Relaxed structures: P63cm YInO3(10-10) on P42/ncm AuI(001)

1 cell of YInO3(10-10) on 4 of AuI(001), with [1-210] along [110]; the film is strained by −1.3% and −3.6% in the plane and +2.7% along its normal. The learned potential PET-MAD placed the film on the substrate, for up to three pairs of terminations. DFT then relaxed up to 6 Å on each side of the interface, with the rest of the substrate held and the rest of the film rigid, and the same atoms of each slab alone.

The interface (24 Au, 24 I, 24 In, 72 O and 24 Y atoms), relaxed in r2SCAN+rVV10:
168
Lattice="4.2777 4.2777 0 -8.5554 8.5554 0 0 0 56" pbc="T T F"
I 0 2.143 7.091
I -4.277 6.42 7.091
I 0 6.42 7.091
I -4.277 10.698 7.091
Au 1.066 1.072 9.255
Au -1.066 3.21 9.256
Au -3.212 5.349 9.255
Au 1.066 5.349 9.255
Au -5.343 7.488 9.256
Au -1.066 7.488 9.256
Au -3.211 9.627 9.255
Au -5.343 11.765 9.256
I -2.139 4.278 11.416
I 2.139 4.278 11.416
I -6.417 8.555 11.416
I -2.139 8.555 11.416
I 0 2.139 14.123
I -4.278 6.416 14.123
I 0 6.417 14.123
I -4.278 10.694 14.123
Au -1.069 1.069 16.269
Au -3.208 3.208 16.269
Au 1.069 3.208 16.269
Au -5.347 5.347 16.269
Au -1.069 5.347 16.269
Au -7.486 7.486 16.269
Au -3.208 7.486 16.269
Au -5.347 9.625 16.269
I -2.139 4.278 18.416
I 2.139 4.278 18.416
I -6.417 8.555 18.416
I -2.139 8.555 18.416
I 0.086 2.026 21.103
I -4.362 6.468 21.102
I -0.001 6.366 21.177
I -4.277 10.682 21.227
Au -1.044 3.044 23.225
Au -3.367 5.303 23.217
Au 1.06 5.195 23.281
Au -1.187 7.391 23.285
Au -5.425 7.47 23.312
Au -7.475 9.501 23.305
Au 3.145 3.176 23.357
Au -3.232 9.554 23.358
I -2.399 3.982 25.252
I 1.86 4.022 25.522
I -2.355 8.252 25.482
I -6.571 8.357 25.529
O -0.706 3.217 28.255
O 0.403 7.839 28.288
O -7.836 8.169 28.286
O -3.21 9.285 28.251
In -2.091 4.684 28.378
O -3.295 6.317 28.435
In -4.669 10.656 28.369
Y -1.007 1.072 28.506
O 2.255 3.288 28.463
Y -1.04 9.568 28.5
O 1.723 5.579 30.02
O -5.578 6.837 30.018
Y 0.724 3.551 30.137
In 0.116 6.932 30.128
Y -3.547 7.83 30.128
In -6.926 8.444 30.134
O -1.063 5.203 30.182
O -5.193 9.62 30.173
O 0.176 1.375 30.377
O -1.373 8.388 30.369
O 2.304 3.488 31.866
O -3.489 6.253 31.859
In -2.009 4.824 32.031
O 1.027 7.386 31.999
O -7.387 7.523 31.998
In -4.827 10.558 32.03
Y -5.689 5.707 32.059
Y 2.848 5.691 32.06
O -0.45 3.45 32.205
O -3.448 9.004 32.204
O -0.029 1.157 33.886
Y 1.044 3.239 33.885
O 1.513 5.423 33.887
O -1.598 5.774 33.888
In 0.145 6.979 33.888
O -5.409 7.055 33.888
Y -3.235 7.514 33.887
In -6.987 8.404 33.885
O -1.165 8.571 33.889
O -5.785 10.141 33.885
O -0.444 3.471 35.587
O -3.457 9.015 35.586
Y -5.689 5.716 35.748
Y 2.853 5.7 35.746
O 1.051 7.42 35.75
In -4.848 10.55 35.743
In -1.995 4.848 35.75
O -7.415 7.511 35.75
O 2.303 3.489 35.914
O -3.496 6.247 35.919
O 0.165 1.351 37.44
O -1.358 8.385 37.439
Y 0.714 3.561 37.608
O -1.088 5.281 37.608
In 0.144 6.987 37.607
Y -3.55 7.855 37.608
In -6.987 8.412 37.609
O -5.275 9.649 37.603
O 1.695 5.611 37.768
O -5.596 6.875 37.77
Y -1.095 1.1 39.467
O -0.626 3.284 39.469
O 2.11 3.295 39.468
In -1.993 4.84 39.47
Y -5.374 5.375 39.469
O -3.304 6.432 39.471
O 0.541 7.912 39.47
O -7.924 8.003 39.467
O -3.271 9.194 39.47
In -4.848 10.543 39.467
O 1.695 5.61 41.169
O -5.596 6.876 41.169
Y 0.715 3.561 41.328
O -1.088 5.281 41.332
In 0.144 6.986 41.332
Y -3.55 7.855 41.33
In -6.987 8.412 41.325
O -5.276 9.65 41.332
O 0.164 1.35 41.496
O -1.357 8.386 41.501
O 2.304 3.49 43.022
O -3.497 6.246 43.021
In -1.995 4.848 43.189
Y -5.689 5.716 43.19
Y 2.853 5.7 43.19
O 1.051 7.42 43.19
O -7.414 7.51 43.185
In -4.848 10.551 43.191
O -0.444 3.472 43.35
O -3.457 9.014 43.352
O -0.02 1.171 45.04
Y 1.052 3.241 45.016
In 0.128 6.968 45.038
Y -3.233 7.512 45.016
In -6.964 8.43 45.035
O -1.164 8.581 45.042
O 1.52 5.419 45.055
O -1.625 5.763 45.077
O -5.412 7.043 45.055
O -5.758 10.183 45.081
O -0.465 3.456 46.691
O -3.449 9.027 46.692
Y -5.697 5.717 46.943
Y 2.845 5.704 46.942
O 1.013 7.413 46.889
O -7.407 7.549 46.888
In -2.059 4.837 46.961
In -4.831 10.62 46.962
O 2.263 3.535 47.078
O -3.528 6.3 47.078
O 0.306 1.437 48.615
Y 0.631 3.631 48.569
Y -3.624 7.932 48.57
O -1.429 8.259 48.616
In -0.012 6.849 48.697
In -6.84 8.575 48.695
O -1.153 5.074 48.813
O -5.063 9.715 48.815
O 1.591 5.623 48.898
O -5.617 6.97 48.899

The strained slab of P63cm YInO3(10-10) alone (24 In, 72 O and 24 Y atoms), relaxed in r2SCAN+rVV10:
120
Lattice="4.2777 4.2777 0 -8.5554 8.5554 0 0 0 34.56" pbc="T T F"
O -0.73 3.188 6.951
O 0.372 7.797 6.994
O -7.82 8.159 6.994
O -3.212 9.262 6.951
In -2.122 4.629 7.111
In -4.653 10.653 7.111
Y -0.997 1.04 7.243
O 2.265 3.286 7.166
O -3.309 6.267 7.167
Y -1.064 9.53 7.244
O 1.723 5.561 8.748
Y 0.73 3.532 8.845
O -5.584 6.809 8.751
In 0.106 6.9 8.847
Y -3.555 7.802 8.847
In -6.924 8.425 8.848
O -1.067 5.165 8.9
O -5.19 9.598 8.9
O 0.178 1.358 9.101
O -1.381 8.356 9.101
O 2.303 3.468 10.583
O -3.49 6.23 10.582
O 1.02 7.364 10.719
O -7.388 7.506 10.719
In -2.01 4.801 10.755
Y 2.846 5.673 10.786
Y -1.415 9.963 10.788
In -4.827 10.538 10.756
O -0.448 3.429 10.928
O -3.45 8.982 10.927
O -0.03 1.135 12.611
Y 1.043 3.218 12.61
O 1.512 5.401 12.611
O -1.599 5.752 12.612
O -5.41 7.033 12.612
In 0.144 6.958 12.612
Y -3.236 7.493 12.611
In -6.988 8.382 12.61
O -1.166 8.55 12.613
O -5.786 10.12 12.61
O -0.445 3.45 14.312
O -3.458 8.993 14.311
In -1.996 4.826 14.475
Y -5.69 5.694 14.473
Y 2.852 5.679 14.471
O 1.05 7.398 14.474
O -7.416 7.49 14.474
In -4.849 10.529 14.467
O 2.302 3.467 14.639
O -3.497 6.226 14.644
O 0.164 1.33 16.165
O -1.359 8.364 16.164
Y 0.713 3.54 16.333
O -1.089 5.26 16.332
In 0.143 6.965 16.332
Y -3.552 7.834 16.332
In -6.988 8.39 16.334
O -5.276 9.628 16.327
O 1.694 5.589 16.492
O -5.597 6.854 16.494
O -0.627 3.262 18.194
O 2.109 3.274 18.193
In -1.994 4.819 18.194
Y 3.182 5.357 18.192
O -3.305 6.411 18.195
O 0.54 7.891 18.194
O -7.925 7.981 18.192
O -3.272 9.172 18.194
Y -1.097 9.632 18.194
In -4.849 10.521 18.192
O 1.693 5.589 19.893
O -5.597 6.855 19.893
In -6.988 8.39 20.049
Y 0.714 3.54 20.053
O -1.089 5.259 20.056
In 0.143 6.965 20.057
Y -3.551 7.833 20.055
O -5.277 9.629 20.056
O 0.163 1.329 20.221
O -1.358 8.364 20.226
O 2.302 3.469 21.747
O -3.498 6.225 21.746
In -1.996 4.827 21.914
Y -5.69 5.695 21.914
Y 2.852 5.679 21.915
O 1.05 7.398 21.914
O -7.415 7.489 21.909
In -4.849 10.529 21.916
O -0.445 3.45 22.075
O -3.458 8.993 22.076
Y 1.051 3.219 23.741
Y -3.234 7.491 23.74
O -0.021 1.149 23.765
O 1.519 5.398 23.779
O -1.626 5.742 23.802
In 0.127 6.946 23.763
O -5.413 7.022 23.78
In -6.965 8.409 23.759
O -1.165 8.559 23.767
O -5.759 10.162 23.805
O -0.467 3.435 25.415
O -3.45 9.005 25.416
O 1.012 7.392 25.614
O -7.408 7.528 25.613
In -2.06 4.816 25.685
Y 2.844 5.683 25.667
Y -1.42 9.973 25.668
In -4.832 10.598 25.686
O 2.262 3.514 25.802
O -3.529 6.279 25.803
O 0.305 1.416 27.34
Y 0.629 3.61 27.293
Y -3.625 7.91 27.295
O -1.43 8.237 27.34
In -0.013 6.828 27.421
In -6.842 8.554 27.419
O -1.154 5.052 27.538
O -5.064 9.694 27.539
O 1.59 5.602 27.622
O -5.618 6.949 27.624

The interface (24 Au, 24 I, 24 In, 72 O and 24 Y atoms), relaxed in r2SCAN+rVV10:
168
Lattice="4.2777 4.2777 0 -8.5554 8.5554 0 0 0 56" pbc="T T F"
I 0 2.143 7.063
I -4.277 6.42 7.063
I 0 6.42 7.063
I -4.277 10.698 7.063
Au 1.066 1.072 9.227
Au -1.066 3.21 9.228
Au -3.212 5.349 9.227
Au 1.066 5.349 9.227
Au -5.343 7.488 9.228
Au -1.066 7.488 9.228
Au -3.211 9.627 9.227
Au -5.343 11.765 9.228
I -2.139 4.278 11.388
I 2.139 4.278 11.388
I -6.417 8.555 11.388
I -2.139 8.555 11.388
I 0 2.139 14.095
I -4.278 6.416 14.095
I 0 6.417 14.095
I -4.278 10.694 14.095
Au -1.069 1.069 16.241
Au -3.208 3.208 16.241
Au 1.069 3.208 16.241
Au -5.347 5.347 16.241
Au -1.069 5.347 16.241
Au -7.486 7.486 16.241
Au -3.208 7.486 16.241
Au -5.347 9.625 16.241
I -2.139 4.278 18.387
I 2.139 4.278 18.387
I -6.417 8.555 18.387
I -2.139 8.555 18.387
I -0.143 6.479 21.093
I -4.241 10.572 21.087
I -0.085 2.124 21.166
I -4.303 6.378 21.209
Au 0.844 5.326 23.217
Au -5.42 11.548 23.204
Au -1.265 3.15 23.282
Au -5.458 7.412 23.329
Au -1.238 7.447 23.304
Au -7.616 9.46 23.255
Au -3.261 9.491 23.3
Au -3.296 5.237 23.359
I 1.795 3.958 25.227
I -6.796 8.255 25.447
I -2.487 3.907 25.513
I -2.421 8.311 25.525
O 0.79 5.614 28.226
O -6.005 7.357 28.232
O 1.087 2.468 28.295
O -2.869 7.056 28.285
In 2.243 4.224 28.4
In -4.63 5.905 28.38
O -3.395 4.306 28.492
Y -1.352 5.326 28.509
Y -5.739 9.526 28.51
O -4.708 11.533 28.477
In 0.174 2.209 30.14
In -2.623 7.966 30.143
Y -3.186 11.311 30.15
O -1.125 3.849 30.171
O 2.722 5.3 30.2
Y 1.107 7.047 30.154
O -4.261 9.264 30.171
O -1.437 9.697 30.185
O -1.044 6.581 30.259
O -6.992 9.183 30.255
O -3.394 4.254 31.888
O -4.673 11.528 31.886
O 1.076 2.651 32.022
In -4.78 5.806 32.043
O -3.073 7.056 32.019
In 2.326 4.357 32.051
Y -1.346 5.225 32.079
Y -5.644 9.481 32.077
O 0.843 5.777 32.23
O -6.199 7.29 32.229
O -1.303 3.624 33.734
O -4.058 9.423 33.735
In 0.199 2.225 33.902
O 3.245 4.797 33.903
Y 0.782 7.371 33.903
In -2.654 7.928 33.904
O -0.942 9.165 33.898
Y -3.508 11.633 33.903
O -1.263 6.392 34.065
O -6.806 9.405 34.063
O 0.596 3.151 35.765
O -3.215 4.432 35.764
In 2.34 4.357 35.765
Y -1.041 4.891 35.764
In -4.793 5.781 35.762
O 1.029 5.949 35.766
O -6.39 7.089 35.763
O -3.591 7.519 35.762
Y -5.317 9.172 35.762
O -4.848 11.355 35.764
O -1.263 6.392 37.463
O -6.806 9.404 37.464
In 0.199 2.225 37.627
O 3.245 4.797 37.627
Y 0.783 7.371 37.625
In -2.654 7.928 37.62
O -0.943 9.166 37.627
Y -3.508 11.633 37.623
O -1.302 3.624 37.796
O -4.058 9.422 37.791
O 0.836 5.763 39.316
O -6.197 7.284 39.317
O 1.106 2.658 39.485
In 2.338 4.364 39.484
Y -1.356 5.232 39.485
In -4.793 5.789 39.486
O -3.081 7.027 39.48
Y -5.647 9.494 39.485
O -3.402 4.253 39.647
O -4.667 11.544 39.645
In 0.201 2.218 41.347
O -1.11 3.81 41.347
O 2.735 5.29 41.347
O -1.076 6.571 41.347
Y 1.098 7.03 41.346
In -2.654 7.92 41.344
O -6.987 9.216 41.346
O -4.251 9.228 41.345
O -1.452 9.658 41.344
Y -3.178 11.311 41.344
O -3.402 4.253 43.045
O -4.667 11.543 43.046
O 1.106 2.658 43.209
In 2.338 4.364 43.209
Y -1.356 5.232 43.207
In -4.793 5.789 43.202
O -3.082 7.027 43.209
Y -5.647 9.494 43.205
O 0.837 5.763 43.378
O -6.197 7.283 43.373
O -1.293 3.64 44.883
O -4.062 9.427 44.885
Y 0.792 7.371 45.027
Y -3.513 11.621 45.028
In 0.186 2.218 45.059
O 3.212 4.788 45.092
In -2.641 7.946 45.059
O -0.932 9.197 45.09
O -1.255 6.395 45.231
O -6.816 9.389 45.23
O 0.572 3.159 46.913
O -3.177 4.44 46.853
O 1.017 5.984 46.943
O -6.405 7.117 46.942
O -3.58 7.56 46.914
O -4.861 11.312 46.855
In 2.305 4.337 46.973
Y -1.026 4.912 46.968
In -4.76 5.827 46.97
Y -5.332 9.16 46.966
O -1.249 6.454 48.648
Y 0.776 7.475 48.591
O -6.877 9.384 48.643
Y -3.617 11.636 48.591
In 0.067 2.049 48.701
In -2.47 8.066 48.701
O 3.195 4.567 48.839
O -0.709 9.216 48.836
O -1.354 3.448 48.918
O -3.866 9.489 48.919

The strained slab of P63cm YInO3(10-10) alone (24 In, 72 O and 24 Y atoms), relaxed in r2SCAN+rVV10:
120
Lattice="4.2777 4.2777 0 -8.5554 8.5554 0 0 0 34.56" pbc="T T F"
O 0.748 5.572 6.931
O -6.036 7.342 6.929
O 1.039 2.421 7.004
O -2.885 7.05 7.004
In 2.18 4.18 7.131
In -4.645 5.91 7.13
O -3.417 4.299 7.209
Y -1.394 5.317 7.249
Y -5.783 9.485 7.247
O -4.765 11.507 7.208
In 0.135 2.182 8.863
O -1.151 3.831 8.901
O 2.679 5.28 8.92
Y 1.079 7.037 8.871
In -2.647 7.954 8.863
O -4.296 9.242 8.9
O -1.469 9.69 8.918
Y -3.225 11.289 8.87
O -1.067 6.565 8.989
O -7.03 9.158 8.987
O -3.422 4.24 10.609
O -4.704 11.512 10.61
O 1.044 2.633 10.743
O -3.097 7.043 10.742
In 2.295 4.341 10.777
Y -1.372 5.21 10.809
In -4.807 5.795 10.773
Y -5.675 9.464 10.807
O 0.815 5.764 10.958
O -6.229 7.275 10.957
O -1.332 3.609 12.461
O -4.087 9.408 12.462
In 0.17 2.211 12.629
O 3.216 4.782 12.629
Y 0.753 7.356 12.63
In -2.683 7.913 12.631
O -0.971 9.15 12.625
Y -3.537 11.618 12.63
O -1.292 6.377 12.791
O -6.835 9.39 12.79
O 0.567 3.136 14.491
In 2.311 4.342 14.491
O -3.244 4.417 14.491
Y -1.07 4.877 14.491
In -4.822 5.766 14.489
O 1 5.934 14.492
O -6.419 7.074 14.49
O -3.62 7.504 14.489
Y -5.346 9.157 14.489
O -4.877 11.34 14.491
O -1.292 6.377 16.19
O -6.835 9.389 16.191
In -2.683 7.913 16.347
In 0.17 2.21 16.354
O 3.216 4.782 16.353
Y 0.754 7.356 16.352
O -0.972 9.151 16.354
Y -3.537 11.618 16.35
O -1.331 3.609 16.523
O -4.087 9.407 16.518
O 0.807 5.748 18.043
O -6.226 7.269 18.044
O 1.077 2.643 18.211
In 2.309 4.349 18.211
Y -1.385 5.217 18.212
In -4.822 5.774 18.213
O -3.11 7.012 18.207
Y -5.676 9.479 18.212
O -3.431 4.238 18.373
O -4.696 11.529 18.372
In 0.172 2.203 20.073
O -1.139 3.795 20.074
O 2.706 5.275 20.073
O -1.106 6.556 20.073
Y 1.069 7.015 20.073
In -2.683 7.905 20.071
O -7.016 9.201 20.073
O -4.28 9.213 20.072
O -1.481 9.643 20.071
Y -3.207 11.296 20.071
O -3.431 4.239 21.772
O -4.696 11.528 21.773
O 1.077 2.643 21.936
In 2.309 4.349 21.936
Y -1.385 5.217 21.934
In -4.822 5.774 21.929
O -3.111 7.013 21.936
Y -5.676 9.479 21.932
O 0.808 5.748 22.105
O -6.226 7.268 22.1
O -1.322 3.625 23.61
O -4.091 9.412 23.611
In 0.157 2.203 23.786
O 3.183 4.773 23.819
Y 0.763 7.356 23.753
In -2.67 7.931 23.786
O -0.961 9.182 23.816
Y -3.541 11.606 23.755
O -1.284 6.38 23.958
O -6.845 9.374 23.957
O 0.543 3.144 25.64
O -3.206 4.425 25.58
O -3.609 7.545 25.641
O -4.89 11.296 25.582
In 2.276 4.322 25.7
Y -1.055 4.897 25.695
In -4.788 5.812 25.697
O 0.988 5.969 25.669
O -6.434 7.102 25.669
Y -5.361 9.145 25.693
Y 0.747 7.46 27.318
Y -3.647 11.621 27.318
In 0.038 2.034 27.428
O -1.278 6.439 27.375
In -2.499 8.052 27.428
O -6.906 9.369 27.37
O -1.383 3.433 27.645
O 3.166 4.552 27.566
O -0.738 9.201 27.563
O -3.896 9.475 27.646

The interface (24 Au, 24 I, 24 In, 72 O and 24 Y atoms), relaxed in r2SCAN+rVV10:
168
Lattice="4.2777 4.2777 0 -8.5554 8.5554 0 0 0 56" pbc="T T F"
I 0 2.143 7.09
I -4.277 6.42 7.09
I 0 6.42 7.09
I -4.277 10.698 7.09
Au 1.066 1.072 9.254
Au -1.066 3.21 9.255
Au -3.212 5.349 9.254
Au 1.066 5.349 9.254
Au -5.343 7.488 9.255
Au -1.066 7.488 9.255
Au -3.211 9.627 9.254
Au -5.343 11.765 9.255
I -2.139 4.278 11.415
I 2.139 4.278 11.415
I -6.417 8.555 11.415
I -2.139 8.555 11.415
I 0 2.139 14.122
I -4.278 6.416 14.122
I 0 6.417 14.122
I -4.278 10.694 14.122
Au -1.069 1.069 16.269
Au -3.208 3.208 16.269
Au 1.069 3.208 16.269
Au -5.347 5.347 16.269
Au -1.069 5.347 16.269
Au -7.486 7.486 16.269
Au -3.208 7.486 16.269
Au -5.347 9.625 16.269
I -2.139 4.278 18.415
I 2.139 4.278 18.415
I -6.417 8.555 18.415
I -2.139 8.555 18.415
I 0.036 6.296 21.114
I -4.424 10.759 21.106
I -0.061 2.129 21.229
I -4.321 6.355 21.191
Au -1.131 7.27 23.238
Au -3.446 9.59 23.224
Au 3.038 3.174 23.318
Au -3.312 5.166 23.306
Au 1.009 5.208 23.329
Au -5.541 7.406 23.271
Au -7.576 9.516 23.342
Au -1.19 3.138 23.384
I -2.499 8.235 25.244
I -2.541 3.94 25.521
I 1.856 4.024 25.547
I -6.758 8.188 25.482
O -0.5 7.298 28.218
O -7.754 8.615 28.23
O 1.347 2.794 28.303
O -3.251 6.773 28.312
In -0.436 1.664 28.387
In -2.109 8.546 28.406
O -1.815 3.104 28.538
Y -1.479 5.315 28.516
Y -5.733 9.582 28.532
O -3.553 9.94 28.533
O 0.139 5.205 30.025
O -5.659 7.968 30.031
In 1.591 3.728 30.144
In -4.178 6.512 30.145
O 3.289 4.943 30.206
Y 0.727 7.372 30.167
O -1.118 9.094 30.218
Y -3.547 11.652 30.178
O -2.59 5.126 30.408
O -5.581 10.696 30.417
O 0.659 3.296 32.02
O -0.614 7.088 32.05
O -3.76 7.437 32.029
In -0.546 1.544 32.062
O -2.155 2.841 32.073
Y -1.085 4.913 32.082
In -2.003 8.638 32.065
O -7.545 8.715 32.055
Y -5.37 9.183 32.09
O -3.298 10.251 32.073
O -2.577 5.139 33.753
O -5.59 10.682 33.753
In 1.574 3.662 33.909
O 3.285 4.901 33.916
In -4.128 6.515 33.916
Y 0.721 7.367 33.913
O -1.082 9.087 33.916
Y -3.544 11.661 33.914
O 0.17 5.156 34.08
O -5.629 7.914 34.086
O -1.968 3.018 35.607
O -3.491 10.052 35.605
In -0.564 1.524 35.775
O 1.147 2.761 35.769
Y -1.419 5.229 35.774
O -3.221 6.948 35.774
In -1.989 8.654 35.773
Y -5.683 9.522 35.774
O -0.438 7.278 35.934
O -7.729 8.543 35.936
In 1.575 3.654 37.634
O -2.759 4.951 37.635
O -0.023 4.963 37.635
O 2.776 5.392 37.633
In -4.126 6.508 37.636
Y 1.05 7.045 37.634
O -5.437 8.1 37.637
O -1.592 9.58 37.636
O -5.403 10.861 37.636
Y -3.229 11.32 37.635
O -0.438 7.278 39.335
O -7.729 8.543 39.335
In -0.565 1.524 39.491
O 1.146 2.762 39.498
Y -1.418 5.229 39.495
O -3.221 6.948 39.498
In -1.989 8.654 39.498
Y -5.683 9.522 39.496
O -1.968 3.017 39.663
O -3.49 10.053 39.668
O 0.171 5.157 41.189
O -5.63 7.914 41.187
In 1.575 3.663 41.357
O 3.286 4.9 41.351
In -4.128 6.515 41.355
Y 0.72 7.367 41.356
O -1.082 9.087 41.356
Y -3.545 11.661 41.356
O -2.577 5.139 41.516
O -5.59 10.682 41.518
In -0.564 1.516 43.216
O -2.161 2.824 43.217
O 0.637 3.253 43.215
Y -1.089 4.906 43.216
O -0.62 7.09 43.217
O -3.731 7.441 43.218
In -1.987 8.647 43.218
O -7.542 8.722 43.218
Y -5.368 9.181 43.217
O -3.298 10.239 43.219
O -2.582 5.12 44.901
O -5.585 10.671 44.904
Y 0.711 7.365 45.043
Y -3.551 11.657 45.042
In 1.595 3.67 45.066
O 3.309 4.92 45.103
In -4.142 6.489 45.07
O -1.114 9.056 45.108
O 0.172 5.155 45.247
O -5.621 7.918 45.251
O -1.955 3.049 46.734
O -3.516 10.046 46.736
O 1.226 2.732 46.922
O -3.2 6.859 46.924
In -0.504 1.557 46.977
Y -1.404 5.226 46.983
In -2.026 8.591 46.981
Y -5.693 9.494 46.983
O -0.412 7.253 47.085
O -7.72 8.5 47.083
Y 1.152 7.008 48.585
Y -3.198 11.215 48.586
In 1.775 3.795 48.712
O 0.136 4.976 48.673
In -4.261 6.313 48.716
O -5.444 7.951 48.672
O 2.891 5.583 48.838
O -1.77 9.475 48.842
O -2.861 4.884 48.892
O -5.351 10.951 48.893

The strained slab of P63cm YInO3(10-10) alone (24 In, 72 O and 24 Y atoms), relaxed in r2SCAN+rVV10:
120
Lattice="4.2777 4.2777 0 -8.5554 8.5554 0 0 0 34.56" pbc="T T F"
O 1.364 2.778 7.011
O -1.814 3.106 6.973
O -3.278 6.695 7.015
O -3.604 9.873 6.974
In -0.42 1.666 7.122
In -2.164 8.478 7.122
O -0.53 7.287 7.177
O -7.785 8.587 7.179
Y -1.545 5.256 7.258
Y -5.753 9.601 7.26
O 0.016 5.019 8.756
O -5.516 8.042 8.76
In 1.629 3.674 8.866
O 2.816 5.395 8.91
In -4.173 6.429 8.87
Y 1.005 7.038 8.86
O -1.616 9.518 8.911
Y -3.258 11.329 8.862
O -2.716 4.94 9.119
O -5.438 10.773 9.12
O -0.576 7.086 10.636
O -7.583 8.635 10.638
O 0.677 3.245 10.734
O -3.748 7.378 10.742
In -0.53 1.493 10.769
Y -1.121 4.878 10.806
In -1.994 8.585 10.77
Y -5.375 9.179 10.809
O -2.115 2.835 10.919
O -3.333 10.172 10.92
O -2.604 5.125 12.466
O -5.617 10.669 12.466
In 1.548 3.649 12.622
O 3.258 4.888 12.629
In -4.155 6.502 12.629
Y 0.694 7.354 12.625
O -1.109 9.074 12.629
Y -3.571 11.648 12.627
O 0.143 5.143 12.793
O -5.656 7.901 12.799
O -1.995 3.005 14.319
O -3.518 10.039 14.318
In -0.591 1.511 14.488
O 1.12 2.748 14.482
Y -1.446 5.215 14.487
O -3.248 6.935 14.487
In -2.016 8.641 14.486
Y -5.71 9.509 14.487
O -0.465 7.265 14.647
O -7.755 8.53 14.649
In 1.548 3.641 16.346
O -2.786 4.938 16.348
O -0.049 4.95 16.348
O 2.749 5.379 16.346
In -4.153 6.495 16.349
Y 1.023 7.032 16.346
O -5.464 8.086 16.35
O -1.619 9.567 16.349
O -5.43 10.848 16.349
Y -3.256 11.307 16.348
O -0.465 7.264 18.048
O -7.755 8.53 18.048
In -0.591 1.51 18.204
O 1.119 2.749 18.211
Y -1.445 5.215 18.207
O -3.248 6.935 18.211
In -2.016 8.64 18.211
Y -5.71 9.509 18.209
O -1.995 3.004 18.375
O -3.517 10.04 18.381
O 0.144 5.144 19.901
O -5.657 7.9 19.9
In 1.548 3.649 20.07
O 3.259 4.887 20.064
In -4.155 6.502 20.068
Y 0.693 7.354 20.069
O -1.109 9.074 20.069
Y -3.571 11.648 20.069
O -2.604 5.126 20.229
O -5.617 10.668 20.231
In -0.591 1.502 21.928
O -2.188 2.811 21.929
O 0.61 3.24 21.928
Y -1.115 4.893 21.929
O -0.647 7.077 21.93
O -3.757 7.428 21.931
In -2.014 8.633 21.931
O -7.569 8.709 21.931
Y -5.395 9.168 21.93
O -3.325 10.225 21.932
O -2.609 5.107 23.614
O -5.612 10.658 23.617
In 1.568 3.657 23.779
O 3.282 4.907 23.816
In -4.169 6.476 23.783
Y 0.684 7.352 23.756
O -1.141 9.042 23.821
Y -3.578 11.644 23.755
O 0.145 5.142 23.96
O -5.648 7.905 23.964
O -1.982 3.036 25.447
O -3.542 10.033 25.448
O 1.199 2.719 25.635
O -3.227 6.846 25.637
In -0.531 1.544 25.69
Y -1.431 5.213 25.696
In -2.053 8.577 25.694
Y -5.719 9.481 25.696
O -0.439 7.24 25.798
O -7.747 8.486 25.796
Y 1.125 6.995 27.298
Y -3.224 11.202 27.299
In 1.748 3.782 27.425
O 0.109 4.963 27.386
In -4.288 6.299 27.429
O -5.471 7.938 27.385
O -2.888 4.871 27.605
O 2.864 5.569 27.551
O -1.797 9.462 27.555
O -5.378 10.938 27.606
